Relaxed structures from a DFT study of AsH3 adsorbed on Ge(100)-(2×1), with one H on each dimer atom

They can include metastable forms and reference structures, such as a clean host or a free molecule. Learned potentials proposed many of the starting structures, and made any amorphous part.

A slab (AsGe56H27), relaxed in r2SCAN+rVV10 with the first 32 atoms held:
84
Lattice="11.3135 0 0 0 11.3135 0 0 0 28" pbc="T T F"
H 3.677 0.849 5.007
H 9.331 0.846 5
H 4.808 1.98 5.007
H 10.467 1.982 5
H 0.846 3.674 5
H 6.505 3.677 5.007
H 1.982 4.811 5
H 7.637 4.808 5.007
H 3.674 6.503 5
H 9.334 6.505 5.007
H 4.811 7.639 5
H 10.465 7.637 5.007
H 0.849 9.334 5.007
H 6.503 9.331 5
H 1.98 10.465 5.007
H 7.639 10.467 5
Ge 2.828 0 5.937
Ge 8.485 0 5.937
Ge 0 2.828 5.937
Ge 5.657 2.828 5.937
Ge 2.828 5.657 5.937
Ge 8.485 5.657 5.937
Ge 0 8.485 5.937
Ge 5.657 8.485 5.937
Ge 1.414 1.414 7.352
Ge 7.071 1.414 7.352
Ge 4.243 4.243 7.352
Ge 9.899 4.243 7.352
Ge 1.414 7.071 7.352
Ge 7.071 7.071 7.352
Ge 4.243 9.899 7.352
Ge 9.899 9.899 7.352
Ge 11.29 0.022 8.758
Ge 8.507 2.805 8.758
Ge 2.807 2.851 8.758
Ge 0.022 5.635 8.758
Ge 5.635 5.678 8.758
Ge 2.85 8.463 8.757
Ge 8.463 8.508 8.758
Ge 5.68 11.291 8.758
Ge 4.245 1.415 10.083
Ge 7.07 4.24 10.083
Ge 9.9 7.073 10.083
Ge 1.412 9.899 10.082
Ge 9.895 1.411 10.255
Ge 1.414 4.243 10.252
Ge 4.244 7.072 10.252
Ge 7.072 9.901 10.256
Ge 2.828 0 11.439
Ge 5.659 2.826 11.449
Ge 8.485 5.657 11.441
Ge -0.001 8.487 11.447
Ge 8.483 -0.001 11.723
Ge 11.311 2.827 11.707
Ge 2.83 5.658 11.71
Ge 5.657 8.487 11.713
Ge 1.494 1.331 12.993
Ge 6.985 1.495 13.017
Ge 4.324 4.162 12.999
Ge 9.816 4.323 12.995
Ge 7.154 6.988 13
Ge 1.334 7.153 12.999
Ge 9.984 9.817 13.012
Ge 4.159 9.985 12.998
Ge 5.108 0.537 14.263
Ge 3.349 2.304 14.253
Ge 7.955 3.365 14.262
Ge 6.187 5.128 14.26
Ge 10.789 6.179 14.254
Ge 9.024 7.941 14.258
Ge 2.3 9.015 14.258
Ge 0.54 10.784 14.261
H 8.355 11.244 15.574
H 5.456 0.163 15.711
H 2.968 2.68 15.695
H 8.342 3.004 15.706
H 5.811 5.506 15.703
H 11.162 5.802 15.698
H 8.652 8.291 15.709
H 2.679 8.639 15.701
H 0.177 11.167 15.705
H 7.264 10.175 17.124
As 8.523 11.019 17.069
H 7.74 0.968 17.387

A slab (AsGe56H27), relaxed in r2SCAN+rVV10 with the first 32 atoms held:
84
Lattice="11.3135 0 0 0 11.3135 0 0 0 28" pbc="T T F"
H 3.677 0.849 5.007
H 9.331 0.846 5
H 4.808 1.98 5.007
H 10.467 1.982 5
H 0.846 3.674 5
H 6.505 3.677 5.007
H 1.982 4.811 5
H 7.637 4.808 5.007
H 3.674 6.503 5
H 9.334 6.505 5.007
H 4.811 7.639 5
H 10.465 7.637 5.007
H 0.849 9.334 5.007
H 6.503 9.331 5
H 1.98 10.465 5.007
H 7.639 10.467 5
Ge 2.828 0 5.937
Ge 8.485 0 5.937
Ge 0 2.828 5.937
Ge 5.657 2.828 5.937
Ge 2.828 5.657 5.937
Ge 8.485 5.657 5.937
Ge 0 8.485 5.937
Ge 5.657 8.485 5.937
Ge 1.414 1.414 7.352
Ge 7.071 1.414 7.352
Ge 4.243 4.243 7.352
Ge 9.899 4.243 7.352
Ge 1.414 7.071 7.352
Ge 7.071 7.071 7.352
Ge 4.243 9.899 7.352
Ge 9.899 9.899 7.352
Ge 11.291 0.023 8.758
Ge 8.508 2.807 8.758
Ge 2.805 2.85 8.758
Ge 0.022 5.634 8.758
Ge 5.635 5.679 8.758
Ge 2.85 8.463 8.757
Ge 8.463 8.506 8.758
Ge 5.678 11.291 8.758
Ge 4.24 1.413 10.083
Ge 7.072 4.243 10.083
Ge 9.899 7.069 10.084
Ge 1.414 9.9 10.082
Ge 9.903 1.418 10.255
Ge 1.413 4.241 10.256
Ge 4.241 7.069 10.252
Ge 7.071 9.899 10.253
Ge 2.826 0 11.448
Ge 5.656 2.828 11.441
Ge 8.486 5.654 11.448
Ge 0 8.485 11.441
Ge 8.488 0.003 11.708
Ge 0.002 2.83 11.723
Ge 2.826 5.655 11.714
Ge 5.655 8.483 11.709
Ge 1.499 1.33 13.014
Ge 6.992 1.498 12.994
Ge 4.326 4.159 13
Ge 9.816 4.327 13.014
Ge 7.149 6.989 12.999
Ge 1.33 7.154 13
Ge 9.983 9.82 12.995
Ge 4.16 9.978 12.998
Ge 5.137 0.522 14.252
Ge 3.377 2.287 14.258
Ge 7.947 3.359 14.263
Ge 6.185 5.127 14.26
Ge 10.772 6.205 14.258
Ge 9.007 7.965 14.252
Ge 2.299 9.013 14.26
Ge 0.531 10.775 14.263
H 0.131 2.943 15.55
H 5.514 0.148 15.696
H 3.029 2.66 15.71
H 8.309 2.973 15.706
H 5.806 5.504 15.702
H 11.147 5.857 15.709
H 8.634 8.342 15.696
H 2.676 8.634 15.702
H 0.145 11.138 15.707
As 0.456 3.281 16.996
H 0.527 1.81 17.366
H 10.295 3.351 17.353

A slab (AsGe56H27), relaxed in r2SCAN+rVV10 with the first 32 atoms held:
84
Lattice="11.3135 0 0 0 11.3135 0 0 0 28" pbc="T T F"
H 3.677 0.849 5.007
H 9.331 0.846 5
H 4.808 1.98 5.007
H 10.467 1.982 5
H 0.846 3.674 5
H 6.505 3.677 5.007
H 1.982 4.811 5
H 7.637 4.808 5.007
H 3.674 6.503 5
H 9.334 6.505 5.007
H 4.811 7.639 5
H 10.465 7.637 5.007
H 0.849 9.334 5.007
H 6.503 9.331 5
H 1.98 10.465 5.007
H 7.639 10.467 5
Ge 2.828 0 5.937
Ge 8.485 0 5.937
Ge 0 2.828 5.937
Ge 5.657 2.828 5.937
Ge 2.828 5.657 5.937
Ge 8.485 5.657 5.937
Ge 0 8.485 5.937
Ge 5.657 8.485 5.937
Ge 1.414 1.414 7.352
Ge 7.071 1.414 7.352
Ge 4.243 4.243 7.352
Ge 9.899 4.243 7.352
Ge 1.414 7.071 7.352
Ge 7.071 7.071 7.352
Ge 4.243 9.899 7.352
Ge 9.899 9.899 7.352
Ge 11.291 0.024 8.758
Ge 8.508 2.807 8.758
Ge 2.805 2.85 8.758
Ge 0.022 5.633 8.758
Ge 5.636 5.679 8.758
Ge 2.85 8.463 8.757
Ge 8.463 8.506 8.758
Ge 5.678 11.291 8.758
Ge 4.241 1.414 10.083
Ge 7.073 4.243 10.083
Ge 9.899 7.068 10.083
Ge 1.415 9.901 10.082
Ge 9.902 1.418 10.254
Ge 1.413 4.241 10.255
Ge 4.241 7.07 10.252
Ge 7.071 9.899 10.252
Ge 2.827 0.001 11.447
Ge 5.656 2.829 11.441
Ge 8.488 5.654 11.449
Ge 0 8.485 11.439
Ge 8.487 0.002 11.707
Ge 0.001 2.83 11.723
Ge 2.826 5.656 11.713
Ge 5.656 8.484 11.71
Ge 1.497 1.329 13.012
Ge 6.99 1.497 12.995
Ge 4.325 4.159 12.999
Ge 9.819 4.328 13.017
Ge 7.151 6.989 12.999
Ge 1.329 7.154 12.998
Ge 9.982 9.819 12.993
Ge 4.16 9.979 12.999
Ge 5.134 0.524 14.254
Ge 3.373 2.289 14.258
Ge 7.948 3.358 14.261
Ge 6.186 5.126 14.259
Ge 10.777 6.205 14.263
Ge 9.01 7.964 14.253
Ge 2.298 9.012 14.258
Ge 0.53 10.773 14.261
H 0.059 2.953 15.565
H 5.512 0.151 15.698
H 3.022 2.662 15.709
H 8.307 2.97 15.706
H 5.807 5.502 15.702
H 11.151 5.856 15.711
H 8.634 8.345 15.695
H 2.674 8.634 15.7
H 0.146 11.134 15.705
As 0.278 2.775 17.059
H 1.133 4.026 17.123
H 10.336 3.568 17.377
